Relaxed point defects in Sc8ZrN6 (R-3)

Each is one defect in a periodic cell, named by the atoms that it adds and removes. Nearby atoms may have rearranged, and its site needn't be the most stable one. Unless it was free, the lattice is the bulk crystal's, which may come from another functional.

One N vacancy (N23Sc32Zr4), relaxed in r2SCAN:
59
Lattice="-5.5752 -3.2188 7.926 0 6.4377 7.926 -5.5752 3.2188 -7.926" pbc="T T T"
Sc -6.507 1.615 -2.486
Sc -3.722 3.213 -2.5
Sc -6.489 4.83 -2.514
N -7.435 3.219 -1.353
N -4.648 4.825 -1.354
N -4.644 1.611 -1.343
Zr -5.571 0.001 0.004
Sc -8.374 1.61 0.001
Sc -2.85 1.608 -0.039
Sc -5.576 3.22 -0.004
Zr -2.781 4.819 0.001
Sc -5.576 6.444 0
N -9.271 0.002 1.347
N -3.716 -0.008 1.345
N -6.5 1.611 1.344
N -9.286 3.216 1.344
N -3.711 3.216 1.338
N -6.5 4.825 1.339
N -3.72 6.443 1.347
N -6.516 8.029 1.346
Sc -1.895 -0.06 2.533
Sc -7.438 -0.002 2.492
Sc -10.147 1.613 2.534
Sc -4.619 1.621 2.489
Sc -7.42 3.207 2.484
Sc -1.888 3.267 2.544
Sc -4.659 4.833 2.487
Sc -7.428 6.439 2.487
Sc -4.655 8.059 2.491
Sc -6.511 -1.598 5.448
Sc -3.718 -0.017 5.427
Sc -6.496 1.615 5.421
Sc -9.299 3.241 5.443
Sc -3.727 3.228 5.439
Sc -6.514 4.818 5.442
Sc -0.94 4.824 5.436
Sc -9.279 6.44 5.432
Sc -3.707 6.428 5.423
N -4.648 -1.606 6.585
N -7.432 0.001 6.577
N -4.65 1.611 6.582
N -7.428 3.219 6.58
N -1.853 3.224 6.574
N -10.219 4.826 6.595
N -4.646 4.831 6.579
N -7.442 6.434 6.581
N -1.863 6.443 6.585
Sc -5.544 0.054 7.888
Zr -2.788 1.606 7.922
Sc -5.575 3.218 7.928
Sc -8.37 4.832 7.934
Sc -2.784 4.839 7.928
Zr -11.133 6.408 7.912
N -6.505 1.602 9.266
N -3.719 3.215 9.271
N -6.504 4.822 9.272
Sc -4.667 1.592 10.416
Sc -7.432 3.231 10.417
Sc -4.643 4.809 10.415

One interstitial He atom (HeN24Sc32Zr4), relaxed in r2SCAN with the lattice free:
61
Lattice="5.5788 3.2211 -7.9582 -0.0001 6.4411 7.9577 5.5783 -3.221 7.9581" pbc="T T T"
He 3.711 3.229 -3.603
Sc 4.665 1.59 -2.466
Sc 7.421 3.213 -2.501
Sc 4.688 4.865 -2.464
N 6.515 1.606 -1.348
N 3.725 3.217 -1.331
N 6.514 4.84 -1.342
Sc 2.794 1.614 0.001
Sc 8.369 1.615 -0.016
Sc 5.58 3.221 0.002
Zr 2.795 4.83 0
Sc 5.588 6.449 0
N 1.864 0.002 1.342
N 7.443 -0.001 1.324
N 4.65 1.612 1.347
N 10.231 1.617 1.323
N 1.864 3.222 1.348
N 7.441 3.218 1.342
N 4.656 4.829 1.347
N 7.442 6.444 1.346
N 4.655 8.049 1.323
Sc 9.288 0.002 2.436
Sc 3.702 0.002 2.494
Sc 0.936 1.623 2.489
Sc 6.521 1.618 2.49
Sc 3.729 3.21 2.496
Sc 9.308 3.208 2.49
Sc 6.503 4.826 2.493
Sc 3.733 6.456 2.489
Sc 6.514 8.042 2.49
Sc 4.638 -1.594 5.453
Sc 7.394 -0.011 5.494
Sc 4.658 1.61 5.459
Sc 1.861 3.242 5.459
Sc 7.441 3.22 5.457
Sc 4.65 4.814 5.459
Sc 10.229 4.825 5.453
Sc 7.456 6.432 5.454
Sc 1.883 6.453 5.456
N 6.506 -1.605 6.612
N 3.719 0.001 6.603
N 6.501 1.612 6.615
N 3.724 3.223 6.607
N 9.308 3.229 6.61
N 0.938 4.832 6.603
N 6.513 4.826 6.604
N 3.724 6.435 6.613
N 9.299 6.443 6.594
Sc 8.371 4.826 7.943
Sc 5.573 0.003 7.96
Zr 2.792 1.611 7.954
Sc 5.583 3.219 7.953
Sc 2.793 4.832 7.955
Zr 5.585 6.433 7.96
N 4.654 1.612 9.304
N 7.442 3.225 9.301
N 4.65 4.829 9.305
Sc 6.52 4.822 10.449
Sc 6.502 1.619 10.451
Sc 3.73 3.232 10.45
Zr 5.585 3.223 15.9

One interstitial B atom (BN30Sc40Zr5), relaxed in r2SCAN with the lattice free:
76
Lattice="0.0012 9.6609 0.0001 5.5777 -3.2195 7.9654 13.9385 4.8321 0.0053" pbc="T T T"
Sc 5.572 6.444 0.005
N 1.85 -0.001 1.338
N 4.642 1.614 1.341
N 1.858 3.224 1.333
N 7.416 3.225 1.322
N 4.644 4.836 1.343
N 10.211 4.854 1.29
N 1.851 6.444 1.337
N 7.439 6.444 1.344
N 13.022 6.457 1.317
N 4.646 8.054 1.344
N 10.225 8.057 1.337
N 7.438 9.668 1.341
N 13.02 9.653 1.314
N 10.211 11.256 1.285
N 13.032 12.886 1.285
Sc 3.694 0.003 2.495
Sc 6.513 1.632 2.486
Sc 3.716 3.211 2.49
Sc 9.341 3.212 2.502
Sc 6.495 4.828 2.491
Sc 12.049 4.799 2.502
Sc 9.316 6.444 2.49
Sc 3.719 6.456 2.491
Sc 14.861 6.455 2.486
Sc 6.515 8.042 2.498
Sc 12.097 8.045 2.481
Sc 9.294 9.677 2.487
Sc 14.84 9.664 2.483
Sc 12.064 11.32 2.498
Sc 14.851 12.873 2.486
B 11.151 3.225 3.969
Sc 4.647 -1.594 5.443
Sc 4.669 1.614 5.438
Sc 10.253 1.65 5.436
Sc 12.961 3.237 5.436
Sc 4.645 4.822 5.442
Sc 10.239 4.79 5.44
Sc 15.788 8.068 5.44
Sc 12.987 9.666 5.449
Sc 15.808 11.282 5.448
Sc 7.441 -0.006 5.452
Sc 7.452 3.237 5.453
Sc 15.789 4.817 5.452
Sc 7.463 6.446 5.456
Sc 13.008 6.433 5.452
Sc 10.206 8.065 5.457
N 6.505 -1.607 6.6
N 9.279 -0.008 6.621
N 6.513 1.618 6.595
N 12.091 1.595 6.649
N 14.886 3.224 6.616
N 6.513 4.834 6.596
N 17.659 4.836 6.598
N 14.864 6.442 6.597
N 9.283 6.457 6.625
N 12.077 8.053 6.601
N 17.657 8.056 6.594
N 14.863 9.666 6.594
N 17.659 11.274 6.596
N 9.271 3.224 6.653
N 12.092 4.854 6.654
Sc 5.579 0.004 7.939
Sc 5.573 3.216 7.942
Zr 5.573 6.449 7.944
Zr 16.737 6.449 7.945
Sc 13.938 8.058 7.949
Sc 16.731 9.666 7.933
Sc 8.362 -1.607 7.959
Sc 11.139 0.006 7.953
Zr 8.369 1.609 7.954
Zr 13.94 1.615 7.952
Sc 16.74 3.224 7.951
Sc 8.369 4.842 7.956
Sc 13.943 4.833 7.955
Zr 11.144 6.442 7.958

One interstitial O atom (N30OSc40Zr5), relaxed in r2SCAN with the lattice free:
76
Lattice="0.0018 9.6495 -0.0077 5.5684 -3.2217 7.9026 13.922 4.8273 -0.0028" pbc="T T T"
Sc 0.002 3.215 -0.003
Zr 13.919 4.828 0
Sc 11.143 6.43 -0.002
Zr 11.144 9.653 -0.003
Sc 8.361 11.262 -0.003
Sc 13.919 11.257 -0.003
N 1.864 0.002 1.334
N 4.647 1.61 1.329
N 1.861 3.216 1.333
N 7.432 3.218 1.34
N 4.651 4.825 1.329
N 10.213 4.823 1.342
N 1.861 6.433 1.327
N 7.428 6.435 1.328
N 12.993 6.434 1.343
N 4.644 8.039 1.323
N 10.213 8.041 1.33
N 7.429 9.651 1.324
N 12.998 9.654 1.341
N 10.216 11.264 1.341
N 12.994 12.868 1.339
Sc 3.704 0.001 2.479
Sc 6.513 1.625 2.479
Sc 3.724 3.206 2.477
Sc 9.336 3.211 2.517
Sc 6.493 4.82 2.478
Sc 12.033 4.787 2.518
Sc 3.724 6.443 2.474
Sc 14.852 6.445 2.48
Sc 9.283 6.457 2.473
Sc 6.505 8.031 2.473
Sc 12.077 8.031 2.483
Sc 9.263 9.639 2.471
Sc 14.835 9.655 2.477
Sc 12.051 11.309 2.512
Sc 14.878 12.856 2.468
O 11.14 3.214 3.942
Sc 4.635 -1.606 5.411
Sc 7.429 -0.018 5.404
Sc 4.654 1.599 5.408
Sc 10.248 1.641 5.367
Sc 7.404 3.221 5.409
Sc 12.945 3.217 5.367
Sc 4.636 4.807 5.406
Sc 10.232 4.768 5.365
Sc 15.768 4.802 5.406
Sc 7.448 6.422 5.4
Sc 13.02 6.438 5.405
Sc 10.205 8.046 5.394
Sc 15.778 8.046 5.404
Sc 13 9.62 5.403
Sc 15.79 11.257 5.399
N 9.288 -0.006 6.541
N 12.068 1.605 6.542
N 9.288 3.209 6.538
N 14.848 3.209 6.545
N 12.066 4.813 6.536
N 9.285 6.423 6.536
N 12.07 8.036 6.546
N 14.855 9.642 6.548
N 17.632 11.252 6.548
N 6.498 -1.615 6.554
N 6.495 1.599 6.553
N 6.499 4.817 6.553
N 17.634 4.817 6.556
N 14.853 6.426 6.553
N 17.639 8.038 6.554
Sc 8.356 -1.615 7.89
Sc 11.137 -0.002 7.887
Zr 8.362 1.6 7.884
Zr 13.925 1.603 7.893
Sc 11.141 3.209 7.889
Sc 8.363 4.82 7.879
Sc 13.922 4.815 7.88
Zr 11.139 6.424 7.88
Sc 16.71 9.646 7.89

One interstitial F atom (FN30Sc40Zr5), relaxed in r2SCAN with the lattice free:
76
Lattice="0.0012 9.6618 -0.0096 5.5727 -3.2277 7.9198 13.9372 4.8327 -0.0073" pbc="T T T"
Sc 2.797 1.614 0.02
Sc 5.581 3.227 0.02
Zr 2.794 4.836 0.015
Zr 8.364 4.838 0.016
Zr 13.945 4.837 0.013
Sc 5.581 6.448 0.012
Sc 11.154 6.45 0.015
Sc 2.797 8.06 0.015
Sc 8.366 8.055 0.014
Sc 13.942 8.058 0.013
Zr 5.584 9.667 0.015
Zr 11.158 9.67 0.013
Sc 8.368 11.279 0.01
Sc 13.943 11.28 0.006
Sc 11.159 12.888 0.008
N 13.016 12.89 1.349
N 1.871 0.007 1.364
N 4.649 1.623 1.363
N 1.866 3.228 1.364
N 7.441 3.219 1.377
N 4.653 4.838 1.36
N 10.231 4.84 1.36
N 1.866 6.45 1.359
N 7.438 6.452 1.357
N 13.016 6.453 1.359
N 4.649 8.055 1.355
N 10.225 8.053 1.358
N 7.45 9.676 1.374
N 13.021 9.669 1.351
N 10.219 11.285 1.371
Sc 3.71 0.009 2.512
Sc 6.498 1.629 2.495
Sc 3.728 3.216 2.507
Sc 9.311 3.235 2.492
Sc 6.49 4.849 2.504
Sc 12.074 4.842 2.505
Sc 3.73 6.461 2.502
Sc 9.305 6.461 2.505
Sc 14.883 6.462 2.502
Sc 6.51 8.039 2.5
Sc 12.093 8.049 2.503
Sc 9.296 9.656 2.486
Sc 14.859 9.673 2.498
Sc 12.106 11.293 2.495
Sc 14.881 12.88 2.495
F 8.368 1.612 3.985
Sc 13.006 3.229 5.445
Sc 4.641 4.815 5.444
Sc 10.224 4.826 5.446
Sc 15.79 4.817 5.446
Sc 7.453 6.436 5.441
Sc 13.027 6.437 5.444
Sc 10.228 8.051 5.444
Sc 15.795 8.06 5.442
Sc 13.006 9.647 5.44
Sc 15.811 11.268 5.438
Sc 4.642 -1.603 5.452
Sc 7.42 -0.032 5.465
Sc 4.65 1.605 5.451
Sc 10.257 1.605 5.463
Sc 7.422 3.246 5.461
N 6.51 -1.61 6.598
N 9.293 0.001 6.579
N 6.512 1.607 6.578
N 12.079 1.607 6.594
N 9.292 3.214 6.574
N 14.87 3.221 6.593
N 6.51 4.826 6.59
N 12.086 4.826 6.591
N 17.657 4.825 6.59
N 9.293 6.439 6.59
N 14.867 6.44 6.59
N 12.087 8.052 6.588
N 17.659 8.053 6.588
N 14.871 9.655 6.584
N 17.654 11.27 6.58

One interstitial C atom (CN30Sc40Zr5), relaxed in r2SCAN with the lattice free:
76
Lattice="0.0024 9.6551 -0.0035 5.5717 -3.2199 7.9329 13.928 4.831 0.0014" pbc="T T T"
N 1.845 -0.023 1.334
N 4.633 1.588 1.332
N 1.849 3.197 1.332
N 7.409 3.2 1.327
N 4.636 4.807 1.333
N 10.196 4.819 1.313
N 1.847 6.413 1.33
N 7.421 6.416 1.331
N 12.998 6.424 1.329
N 4.634 8.023 1.329
N 10.207 8.026 1.331
N 7.421 9.637 1.329
N 12.998 9.628 1.325
N 10.2 11.234 1.31
N 13.006 12.856 1.31
Sc 3.689 -0.021 2.486
Sc 6.504 1.609 2.481
Sc 3.708 3.185 2.482
Sc 9.351 3.19 2.532
Sc 12.017 4.748 2.532
Sc 6.486 4.798 2.483
Sc 3.713 6.425 2.48
Sc 9.284 6.432 2.476
Sc 14.839 6.427 2.483
Sc 6.498 8.013 2.483
Sc 12.075 8.016 2.482
Sc 9.264 9.631 2.473
Sc 14.82 9.638 2.48
Sc 12.032 11.311 2.526
Sc 14.858 12.843 2.472
C 11.133 3.197 3.954
Sc 4.63 -1.623 5.424
Sc 7.426 -0.034 5.424
Sc 4.649 1.583 5.419
Sc 10.248 1.645 5.376
Sc 7.41 3.206 5.432
Sc 12.915 3.203 5.375
Sc 10.236 4.737 5.378
Sc 4.627 4.792 5.422
Sc 15.762 4.784 5.426
Sc 7.448 6.41 5.423
Sc 13.004 6.417 5.43
Sc 10.193 8.032 5.422
Sc 15.771 8.035 5.42
Sc 12.984 9.616 5.428
Sc 15.782 11.25 5.421
N 6.489 -1.635 6.574
N 9.268 -0.031 6.578
N 6.493 1.585 6.572
N 12.069 1.574 6.594
N 9.262 3.192 6.594
N 14.856 3.193 6.58
N 6.493 4.804 6.572
N 12.068 4.814 6.594
N 17.633 4.805 6.575
N 9.271 6.42 6.578
N 14.847 6.412 6.574
N 12.061 8.022 6.572
N 17.634 8.026 6.575
N 14.847 9.632 6.572
N 17.633 11.241 6.571
Sc 8.346 -1.634 7.922
Sc 5.564 -0.024 7.917
Sc 11.121 -0.02 7.914
Zr 8.355 1.579 7.915
Zr 13.919 1.587 7.92
Sc 11.133 3.194 7.926
Sc 16.716 3.193 7.926
Sc 8.358 4.811 7.912
Sc 13.918 4.798 7.91
Zr 11.126 6.409 7.915
Zr 16.714 6.419 7.921
Sc 13.922 8.03 7.927
Sc 19.482 8.017 7.925
Sc 16.707 9.634 7.91
Zr 19.485 11.249 7.921
